Relaxed structures: P63/mmc Er(10-10) on Cmcm TiSi2(010)

2 cells of Er(10-10) on 3 of TiSi2(010), with [1-210] along [100]; the film is strained by −1.3% and −3.1% in the plane and +1.4% along its normal. The learned potential PET-MAD placed the film on the substrate, for up to three pairs of terminations. DFT then relaxed up to 6 Å on each side of the interface, with the rest of the substrate held and the rest of the film rigid, and the same atoms of each slab alone.

The interface (Er16Si24Ti12), relaxed in r2SCAN+rVV10:
52
Lattice="3.5224 0 0 0 10.6902 0 0 0 38.4" pbc="T T F"
Ti 3.519 0.891 7.233
Ti 3.519 4.454 7.233
Ti 3.519 8.017 7.233
Si 1.758 2.673 7.415
Si 1.758 6.236 7.415
Si 1.758 9.8 7.415
Si 1.76 0.889 9.144
Si 1.76 4.453 9.144
Si 1.76 8.016 9.144
Ti 0.001 2.67 9.812
Ti 0.001 6.234 9.812
Ti 0.001 9.797 9.812
Si 0 0.891 11.765
Si 1.761 2.673 11.773
Si 0 4.454 11.765
Si 1.761 6.236 11.773
Si 0 8.018 11.765
Si 1.761 9.799 11.773
Ti 1.761 0.891 13.752
Ti 1.761 4.454 13.752
Ti 1.761 8.018 13.752
Si 0 2.657 14.314
Si 0 6.251 14.315
Si 0 9.799 14.346
Si 0 4.454 15.865
Si 0 0.858 15.953
Si 0 8.049 15.953
Ti 1.761 2.613 16.449
Ti 1.761 6.294 16.449
Ti 1.762 9.799 16.71
Si 1.762 4.453 18.09
Si 0 2.799 18.608
Si 0.001 6.105 18.609
Si 0 9.8 18.639
Si 1.761 1.099 18.763
Si 1.762 7.806 18.763
Er 1.761 4.449 20.739
Er 1.762 9.795 20.792
Er 0 1.677 21.283
Er 0 7.221 21.287
Er 0 4.448 23.572
Er 0.001 9.793 23.665
Er 1.761 1.791 24.487
Er 1.761 7.104 24.487
Er 1.762 4.448 26.611
Er 1.762 9.793 26.611
Er 0.001 1.776 27.746
Er 0.001 7.121 27.746
Er 3.517 4.446 29.715
Er 3.517 9.791 29.715
Er 1.757 1.776 30.919
Er 1.757 7.121 30.919

The strained slab of P63/mmc Er(10-10) alone (Er16), relaxed in r2SCAN+rVV10:
16
Lattice="3.5224 0 0 0 10.6902 0 0 0 24" pbc="T T F"
Er 1.76 4.445 6.872
Er 1.76 9.791 6.872
Er 3.521 1.773 8.044
Er 3.521 7.118 8.043
Er 0 4.445 9.856
Er 0 9.79 9.855
Er 1.761 1.773 11.013
Er 1.76 7.118 11.012
Er 1.762 4.445 13.079
Er 1.762 9.79 13.079
Er 0.001 1.773 14.214
Er 0.001 7.118 14.214
Er 3.517 4.443 16.183
Er 3.517 9.788 16.183
Er 1.757 1.774 17.387
Er 1.757 7.119 17.387

The interface (Er16Si24Ti12), relaxed in r2SCAN+rVV10:
52
Lattice="3.5224 0 0 0 10.6902 0 0 0 38.4" pbc="T T F"
Si 3.518 0.892 6.938
Si 3.518 4.456 6.938
Si 3.518 8.019 6.938
Si 1.759 2.679 6.953
Si 1.759 6.242 6.953
Si 1.759 9.806 6.953
Ti 1.759 0.892 8.968
Ti 1.759 4.455 8.968
Ti 1.759 8.019 8.968
Si 3.52 2.674 9.454
Si 3.52 6.238 9.454
Si 3.52 9.801 9.454
Si 3.522 0.89 11.072
Si 3.522 4.454 11.072
Si 3.522 8.017 11.072
Ti 1.761 2.673 11.691
Ti 1.761 6.236 11.691
Ti 1.761 9.799 11.691
Si 1.76 0.891 13.638
Si 3.522 2.679 13.678
Si 1.76 4.45 13.68
Si 3.522 6.236 13.702
Si 1.76 8.021 13.681
Si 3.522 9.793 13.678
Ti 3.521 0.89 15.575
Ti 3.521 4.443 15.687
Ti 3.521 8.028 15.687
Si 1.76 2.556 16.376
Si 1.76 6.235 16.389
Si 1.759 9.915 16.377
Si 1.759 4.385 17.889
Si 1.759 8.084 17.888
Ti 3.521 2.479 18.3
Ti 3.52 9.989 18.3
Ti 3.521 6.234 18.5
Si 1.758 0.889 19.445
Er 1.757 3.714 20.688
Er 1.757 8.752 20.688
Er 3.519 0.888 21.69
Er 3.517 6.233 21.931
Er 3.517 3.532 23.83
Er 3.518 8.932 23.83
Er 1.756 0.887 24.9
Er 1.755 6.232 24.893
Er 1.757 3.559 26.941
Er 1.757 8.904 26.941
Er 3.518 0.887 28.076
Er 3.518 6.232 28.076
Er 3.512 3.557 30.045
Er 3.512 8.902 30.045
Er 1.753 0.887 31.249
Er 1.753 6.232 31.249

The interface (Er16Si24Ti12), relaxed in r2SCAN+rVV10:
52
Lattice="3.5224 0 0 0 10.6902 0 0 0 38.4" pbc="T T F"
Si 1.762 0.889 6.76
Si 1.762 4.452 6.76
Si 1.762 8.015 6.76
Ti 0 2.671 7.35
Ti 0 6.235 7.35
Ti 0 9.798 7.35
Si 0.002 0.893 9.303
Si 1.763 2.675 9.324
Si 0.002 4.457 9.303
Si 1.763 6.238 9.324
Si 0.002 8.02 9.303
Si 1.763 9.801 9.324
Ti 1.761 0.891 11.32
Ti 1.761 4.454 11.32
Ti 1.761 8.018 11.32
Si 0 2.673 11.892
Si 0 6.236 11.892
Si 0 9.799 11.892
Si 0 0.891 13.468
Si 0 4.454 13.468
Si 0 8.018 13.468
Ti 1.761 6.236 14.021
Ti 1.761 2.663 14.06
Ti 1.761 9.809 14.06
Si 1.762 4.454 16.047
Si 0 6.235 16.033
Si 1.762 8.018 16.047
Si 1.76 0.891 16.114
Si 0 2.669 16.099
Si 0 9.802 16.099
Ti 0.002 4.502 17.96
Ti 0.002 7.969 17.96
Ti 3.519 0.89 18.115
Si 1.756 2.622 18.964
Si 1.756 9.849 18.964
Si 1.751 6.236 19.443
Er 3.51 3.866 20.814
Er 3.509 8.604 20.813
Er 1.749 0.89 21.439
Er 1.743 6.235 22.356
Er 1.748 3.466 23.895
Er 1.748 9.005 23.895
Er 3.508 0.89 24.904
Er 3.506 6.235 25.144
Er 3.512 3.563 27.06
Er 3.512 8.908 27.06
Er 1.751 0.891 28.195
Er 1.751 6.236 28.195
Er 1.744 3.561 30.164
Er 1.744 8.906 30.164
Er 3.507 0.891 31.368
Er 3.507 6.236 31.368
